Relaxed structures from a DFT study of CO adsorbed on Ru(10-15)

They can include metastable forms and reference structures, such as a clean host or a free molecule. Learned potentials proposed many of the starting structures, and made any amorphous part.

A slab (CORu80), relaxed in rev-vdW-DF2 with the first 40 atoms held:
82
Lattice="12.5651 0 0 -1.1695 10.7792 0 0 0 22.5" pbc="T T F"
Ru 6.883 0.747 6
Ru 6.591 3.442 6
Ru 6.299 6.136 6
Ru 6.006 8.831 6
Ru 0.308 0.034 6.134
Ru 0.016 2.728 6.134
Ru -0.276 5.423 6.134
Ru -0.569 8.118 6.134
Ru 4.544 1.856 6.804
Ru 4.252 4.551 6.804
Ru 3.96 7.246 6.804
Ru 3.667 9.941 6.804
Ru 10.535 1.143 6.937
Ru 10.242 3.838 6.937
Ru 9.95 6.533 6.937
Ru 9.657 9.227 6.937
Ru 2.498 0.271 7.607
Ru 2.205 2.966 7.607
Ru 1.913 5.661 7.607
Ru 1.621 8.355 7.607
Ru 8.196 2.252 7.741
Ru 7.903 4.947 7.741
Ru 7.611 7.642 7.741
Ru 7.318 10.337 7.741
Ru 0.159 1.381 8.411
Ru -0.134 4.075 8.411
Ru -0.426 6.77 8.411
Ru -0.718 9.465 8.411
Ru 6.149 0.667 8.544
Ru 5.857 3.362 8.544
Ru 5.564 6.057 8.544
Ru 5.272 8.752 8.544
Ru 10.385 2.49 9.214
Ru 10.092 5.185 9.214
Ru 9.8 7.88 9.214
Ru 9.508 10.574 9.214
Ru 3.81 1.777 9.348
Ru 3.518 4.471 9.348
Ru 3.225 7.166 9.348
Ru 2.933 9.861 9.348
Ru 8.348 0.906 10.007
Ru 8.056 3.601 10.006
Ru 7.763 6.296 10.007
Ru 7.471 8.99 10.006
Ru 1.767 0.192 10.116
Ru 1.468 2.884 10.111
Ru 1.185 5.582 10.114
Ru 0.883 8.275 10.111
Ru 6.001 2.008 10.802
Ru 5.706 4.708 10.791
Ru 5.413 7.406 10.792
Ru 5.122 10.107 10.803
Ru 11.968 1.298 10.935
Ru 11.675 3.996 10.935
Ru 11.384 6.687 10.934
Ru 11.093 9.383 10.934
Ru 3.923 0.426 11.647
Ru 3.609 3.127 11.617
Ru 3.027 8.5 11.618
Ru 9.629 2.412 11.74
Ru 9.334 5.104 11.74
Ru 3.345 5.816 11.656
Ru 9.045 7.797 11.738
Ru 8.753 10.489 11.741
Ru 1.58 1.533 12.32
Ru 1.283 4.231 12.322
Ru 0.993 6.92 12.323
Ru 0.705 9.619 12.32
Ru 7.592 0.824 12.503
Ru 7.265 3.529 12.461
Ru 6.959 6.208 12.466
Ru 6.683 8.893 12.461
Ru 11.889 2.655 13.079
Ru 11.589 5.349 13.081
Ru 11.305 8.044 13.079
Ru 11.006 10.735 13.082
Ru 5.033 4.628 13.223
Ru 4.739 7.339 13.223
Ru 5.33 1.975 13.264
Ru 4.462 9.993 13.265
C 6.38 0.701 14.512
O 6.758 0.731 15.64

A slab (CORu80), relaxed in rev-vdW-DF2 with the first 40 atoms held:
82
Lattice="12.5651 0 0 -1.1695 10.7792 0 0 0 22.5" pbc="T T F"
Ru 6.883 0.747 6
Ru 6.591 3.442 6
Ru 6.299 6.136 6
Ru 6.006 8.831 6
Ru 0.308 0.034 6.134
Ru 0.016 2.728 6.134
Ru -0.276 5.423 6.134
Ru -0.569 8.118 6.134
Ru 4.544 1.856 6.804
Ru 4.252 4.551 6.804
Ru 3.96 7.246 6.804
Ru 3.667 9.941 6.804
Ru 10.535 1.143 6.937
Ru 10.242 3.838 6.937
Ru 9.95 6.533 6.937
Ru 9.657 9.227 6.937
Ru 2.498 0.271 7.607
Ru 2.205 2.966 7.607
Ru 1.913 5.661 7.607
Ru 1.621 8.355 7.607
Ru 8.196 2.252 7.741
Ru 7.903 4.947 7.741
Ru 7.611 7.642 7.741
Ru 7.318 10.337 7.741
Ru 0.159 1.381 8.411
Ru -0.134 4.075 8.411
Ru -0.426 6.77 8.411
Ru -0.718 9.465 8.411
Ru 6.149 0.667 8.544
Ru 5.857 3.362 8.544
Ru 5.564 6.057 8.544
Ru 5.272 8.752 8.544
Ru 10.385 2.49 9.214
Ru 10.092 5.185 9.214
Ru 9.8 7.88 9.214
Ru 9.508 10.574 9.214
Ru 3.81 1.777 9.348
Ru 3.518 4.471 9.348
Ru 3.225 7.166 9.348
Ru 2.933 9.861 9.348
Ru 8.344 0.905 10.004
Ru 8.04 3.596 10.006
Ru 7.739 6.293 9.997
Ru 7.455 8.992 10.005
Ru 1.768 0.188 10.117
Ru 1.479 2.889 10.118
Ru 1.182 5.58 10.117
Ru 0.889 8.276 10.116
Ru 5.994 2.006 10.803
Ru 5.719 4.721 10.805
Ru 5.424 7.396 10.806
Ru 5.118 10.107 10.798
Ru 11.967 1.299 10.937
Ru 11.682 4.004 10.949
Ru 11.396 6.689 10.94
Ru 11.1 9.374 10.948
Ru 3.932 0.432 11.64
Ru 3.646 3.118 11.648
Ru 3.342 5.815 11.645
Ru 9.624 2.409 11.731
Ru 9.362 5.048 11.725
Ru 9.057 7.856 11.725
Ru 3.048 8.51 11.655
Ru 8.747 10.491 11.733
Ru 1.57 1.535 12.325
Ru 1.277 4.228 12.338
Ru 1.001 6.925 12.323
Ru 0.694 9.612 12.338
Ru 7.561 0.821 12.473
Ru 7.243 3.482 12.477
Ru 6.65 8.934 12.475
Ru 7.013 6.216 12.611
Ru 11.896 2.64 13.087
Ru 11.605 5.36 13.131
Ru 11.313 8.032 13.131
Ru 11.016 10.752 13.086
Ru 5.317 1.939 13.238
Ru 5.032 4.639 13.23
C 9.002 6.43 13.192
Ru 4.741 7.33 13.233
Ru 4.434 10.024 13.232
O 9.911 6.526 14.129

A slab (CORu80), relaxed in rev-vdW-DF2 with the first 40 atoms held:
82
Lattice="12.5651 0 0 -1.1695 10.7792 0 0 0 22.5" pbc="T T F"
Ru 6.883 0.747 6
Ru 6.591 3.442 6
Ru 6.299 6.136 6
Ru 6.006 8.831 6
Ru 0.308 0.034 6.134
Ru 0.016 2.728 6.134
Ru -0.276 5.423 6.134
Ru -0.569 8.118 6.134
Ru 4.544 1.856 6.804
Ru 4.252 4.551 6.804
Ru 3.96 7.246 6.804
Ru 3.667 9.941 6.804
Ru 10.535 1.143 6.937
Ru 10.242 3.838 6.937
Ru 9.95 6.533 6.937
Ru 9.657 9.227 6.937
Ru 2.498 0.271 7.607
Ru 2.205 2.966 7.607
Ru 1.913 5.661 7.607
Ru 1.621 8.355 7.607
Ru 8.196 2.252 7.741
Ru 7.903 4.947 7.741
Ru 7.611 7.642 7.741
Ru 7.318 10.337 7.741
Ru 0.159 1.381 8.411
Ru -0.134 4.075 8.411
Ru -0.426 6.77 8.411
Ru -0.718 9.465 8.411
Ru 6.149 0.667 8.544
Ru 5.857 3.362 8.544
Ru 5.564 6.057 8.544
Ru 5.272 8.752 8.544
Ru 10.385 2.49 9.214
Ru 10.092 5.185 9.214
Ru 9.8 7.88 9.214
Ru 9.508 10.574 9.214
Ru 3.81 1.777 9.348
Ru 3.518 4.471 9.348
Ru 3.225 7.166 9.348
Ru 2.933 9.861 9.348
Ru 8.347 0.909 10.018
Ru 8.054 3.603 10.008
Ru 7.763 6.294 10.009
Ru 7.471 8.987 10.018
Ru 1.764 0.193 10.11
Ru 1.477 2.885 10.114
Ru 1.184 5.582 10.113
Ru 0.888 8.274 10.11
Ru 5.997 2.006 10.793
Ru 5.708 4.71 10.795
Ru 5.41 7.413 10.793
Ru 5.128 10.1 10.759
Ru 11.965 1.299 10.935
Ru 11.677 3.995 10.936
Ru 11.381 6.688 10.936
Ru 11.093 9.383 10.936
Ru 3.916 0.43 11.631
Ru 3.04 8.505 11.632
Ru 9.624 2.409 11.745
Ru 3.637 3.115 11.655
Ru 9.338 5.103 11.74
Ru 3.343 5.822 11.655
Ru 9.04 7.796 11.744
Ru 8.75 10.493 11.74
Ru 1.57 1.533 12.325
Ru 1.292 4.228 12.322
Ru 0.988 6.923 12.325
Ru 0.717 9.619 12.315
Ru 7.557 0.824 12.468
Ru 7.252 3.509 12.468
Ru 6.959 6.215 12.467
Ru 6.68 8.902 12.468
Ru 11.885 2.654 13.08
Ru 11.596 5.347 13.08
Ru 11.304 8.045 13.082
Ru 11.012 10.736 13.081
Ru 5.313 1.956 13.232
Ru 5.028 4.636 13.228
Ru 4.732 7.315 13.232
Ru 4.439 10.025 13.317
C 4.917 10.07 15.144
O 5.21 10.099 16.267

A slab (CORu80), relaxed in rev-vdW-DF2 with the first 40 atoms held:
82
Lattice="12.5651 0 0 -1.1695 10.7792 0 0 0 22.5" pbc="T T F"
Ru 6.883 0.747 6
Ru 6.591 3.442 6
Ru 6.299 6.136 6
Ru 6.006 8.831 6
Ru 0.308 0.034 6.134
Ru 0.016 2.728 6.134
Ru -0.276 5.423 6.134
Ru -0.569 8.118 6.134
Ru 4.544 1.856 6.804
Ru 4.252 4.551 6.804
Ru 3.96 7.246 6.804
Ru 3.667 9.941 6.804
Ru 10.535 1.143 6.937
Ru 10.242 3.838 6.937
Ru 9.95 6.533 6.937
Ru 9.657 9.227 6.937
Ru 2.498 0.271 7.607
Ru 2.205 2.966 7.607
Ru 1.913 5.661 7.607
Ru 1.621 8.355 7.607
Ru 8.196 2.252 7.741
Ru 7.903 4.947 7.741
Ru 7.611 7.642 7.741
Ru 7.318 10.337 7.741
Ru 0.159 1.381 8.411
Ru -0.134 4.075 8.411
Ru -0.426 6.77 8.411
Ru -0.718 9.465 8.411
Ru 6.149 0.667 8.544
Ru 5.857 3.362 8.544
Ru 5.564 6.057 8.544
Ru 5.272 8.752 8.544
Ru 10.385 2.49 9.214
Ru 10.092 5.185 9.214
Ru 9.8 7.88 9.214
Ru 9.508 10.574 9.214
Ru 3.81 1.777 9.348
Ru 3.518 4.471 9.348
Ru 3.225 7.166 9.348
Ru 2.933 9.861 9.348
Ru 8.348 0.906 10.01
Ru 8.056 3.601 10.01
Ru 7.761 6.293 10.005
Ru 7.468 8.993 10.006
Ru 1.77 0.189 10.12
Ru 1.477 2.886 10.115
Ru 1.184 5.583 10.12
Ru 0.883 8.275 10.115
Ru 6.001 2.015 10.796
Ru 5.71 4.712 10.797
Ru 5.418 7.405 10.795
Ru 5.125 10.099 10.795
Ru 11.965 1.304 10.947
Ru 11.674 3.988 10.947
Ru 11.389 6.678 10.919
Ru 11.094 9.395 10.919
Ru 3.925 0.427 11.646
Ru 3.637 3.121 11.643
Ru 3.341 5.815 11.647
Ru 3.048 8.51 11.647
Ru 9.625 2.408 11.745
Ru 9.341 5.111 11.729
Ru 9.04 7.797 11.732
Ru 8.759 10.485 11.728
Ru 1.578 1.534 12.324
Ru 1.285 4.227 12.324
Ru 1.005 6.915 12.322
Ru 0.712 9.629 12.322
Ru 7.547 0.822 12.47
Ru 7.257 3.513 12.471
Ru 6.966 6.212 12.47
Ru 6.674 8.904 12.47
Ru 11.889 2.654 13.089
Ru 11.604 5.349 13.088
Ru 11.02 10.739 13.089
Ru 5.322 1.94 13.231
Ru 5.029 4.637 13.231
Ru 4.737 7.331 13.229
Ru 11.31 8.044 13.151
Ru 4.442 10.025 13.229
C 11.328 8.044 15.042
O 11.328 8.043 16.203

A slab (CORu80), relaxed in rev-vdW-DF2 with the first 40 atoms held:
82
Lattice="12.5651 0 0 -1.1695 10.7792 0 0 0 22.5" pbc="T T F"
Ru 6.883 0.747 6
Ru 6.591 3.442 6
Ru 6.299 6.136 6
Ru 6.006 8.831 6
Ru 0.308 0.034 6.134
Ru 0.016 2.728 6.134
Ru -0.276 5.423 6.134
Ru -0.569 8.118 6.134
Ru 4.544 1.856 6.804
Ru 4.252 4.551 6.804
Ru 3.96 7.246 6.804
Ru 3.667 9.941 6.804
Ru 10.535 1.143 6.937
Ru 10.242 3.838 6.937
Ru 9.95 6.533 6.937
Ru 9.657 9.227 6.937
Ru 2.498 0.271 7.607
Ru 2.205 2.966 7.607
Ru 1.913 5.661 7.607
Ru 1.621 8.355 7.607
Ru 8.196 2.252 7.741
Ru 7.903 4.947 7.741
Ru 7.611 7.642 7.741
Ru 7.318 10.337 7.741
Ru 0.159 1.381 8.411
Ru -0.134 4.075 8.411
Ru -0.426 6.77 8.411
Ru -0.718 9.465 8.411
Ru 6.149 0.667 8.544
Ru 5.857 3.362 8.544
Ru 5.564 6.057 8.544
Ru 5.272 8.752 8.544
Ru 10.385 2.49 9.214
Ru 10.092 5.185 9.214
Ru 9.8 7.88 9.214
Ru 9.508 10.574 9.214
Ru 3.81 1.777 9.348
Ru 3.518 4.471 9.348
Ru 3.225 7.166 9.348
Ru 2.933 9.861 9.348
Ru 8.347 0.908 10.009
Ru 8.058 3.602 10.01
Ru 7.763 6.293 10.009
Ru 7.471 8.991 10.008
Ru 1.766 0.195 10.116
Ru 1.477 2.884 10.114
Ru 1.184 5.583 10.114
Ru 0.889 8.272 10.117
Ru 6.003 2.016 10.794
Ru 5.709 4.71 10.795
Ru 5.418 7.405 10.795
Ru 5.123 10.099 10.795
Ru 11.961 1.305 10.931
Ru 11.677 3.994 10.941
Ru 11.378 6.681 10.932
Ru 11.092 9.384 10.951
Ru 3.929 0.426 11.646
Ru 3.635 3.121 11.644
Ru 3.342 5.816 11.644
Ru 3.053 8.511 11.646
Ru 9.635 2.405 11.743
Ru 9.342 5.107 11.744
Ru 9.039 7.79 11.724
Ru 8.747 10.499 11.723
Ru 1.595 1.548 12.327
Ru 1.287 4.229 12.319
Ru 1.012 6.912 12.328
Ru 0.711 9.62 12.32
Ru 7.55 0.821 12.468
Ru 7.254 3.514 12.471
Ru 6.965 6.21 12.468
Ru 6.669 8.905 12.47
Ru 11.894 2.665 13.085
Ru 11.604 5.337 13.086
Ru 11.317 8.093 13.123
Ru 11.036 10.695 13.125
Ru 5.321 1.942 13.23
Ru 5.029 4.635 13.23
Ru 4.737 7.329 13.23
Ru 4.445 10.028 13.23
C 10.411 9.297 14.528
O 9.844 9.259 15.558
